Relaxed structures: Zr3NbAl2C2

In Zr3NbAl2C2, every Nb atom was replaced by Cr, Hf or Ta. Each began in the structure of Zr3NbAl2C2, and the atoms and the lattice relaxed within its symmetry.

Zr3NbAl2C2 (P-3m1), relaxed in PBEsol (VASP):
{"group": "P-3m1", "cell": {"a": 3.245, "c": 28.623}, "sites": [["Al", "2d", "1/3", "2/3", 0.1278], ["Al", "2d", "1/3", "2/3", 0.6176], ["C", "1a", 0, 0, 0], ["C", "1b", 0, 0, 0.5], ["C", "2c", 0, 0, 0.2555], ["Nb", "2d", "1/3", "2/3", 0.4596], ["Zr", "2d", "1/3", "2/3", 0.3003], ["Zr", "2d", "1/3", "2/3", 0.7885], ["Zr", "2d", "1/3", "2/3", 0.9557]]}

Zr3TaAl2C2 (P-3m1), relaxed in PBEsol (VASP):
{"group": "P-3m1", "cell": {"a": 3.238, "c": 28.617}, "sites": [["Al", "2d", "1/3", "2/3", 0.1279], ["Al", "2d", "1/3", "2/3", 0.6174], ["C", "1a", 0, 0, 0], ["C", "1b", 0, 0, 0.5], ["C", "2c", 0, 0, 0.2558], ["Ta", "2d", "1/3", "2/3", 0.4594], ["Zr", "2d", "1/3", "2/3", 0.3007], ["Zr", "2d", "1/3", "2/3", 0.7883], ["Zr", "2d", "1/3", "2/3", 0.9556]]}

Zr3CrAl2C2 (P-3m1), held on the lattice of Zr3NbAl2C2, spin-polarized, relaxed in PBEsol (VASP):
{"group": "P-3m1", "cell": {"a": 3.245, "c": 28.623}, "sites": [["Al", "2d", "1/3", "2/3", 0.1326], ["Al", "2d", "1/3", "2/3", 0.6026], ["C", "1a", 0, 0, 0], ["C", "1b", 0, 0, 0.5], ["C", "2c", 0, 0, 0.2652], ["Cr", "2d", "1/3", "2/3", 0.4705], ["Zr", "2d", "1/3", "2/3", 0.3106], ["Zr", "2d", "1/3", "2/3", 0.7794], ["Zr", "2d", "1/3", "2/3", 0.9551]]}
